Relaxed surfaces of TaP4Si2 (P-3m1)

Miller indices refer to the conventional cell with roughly a = 3.5 Å, c = 12.5 Å. A slab's termination, or an adsorbate's site, needn't be the most stable one. Unless it was free, the lattice is the bulk crystal's, which may come from another functional.

A (0001) slab (4 P, 2 Si and 1 Ta atoms), relaxed in r2SCAN+D4:
7
Lattice="3.5157 0 0 -1.7579 3.0447 0 0 0 24.2182" pbc="T T F"
P 0 2.03 7.45
Si 1.758 1.015 8.422
P 1.758 1.015 10.636
Ta 0 0 12.109
P 0 2.03 13.582
Si 0 2.03 15.796
P 1.758 1.015 16.768
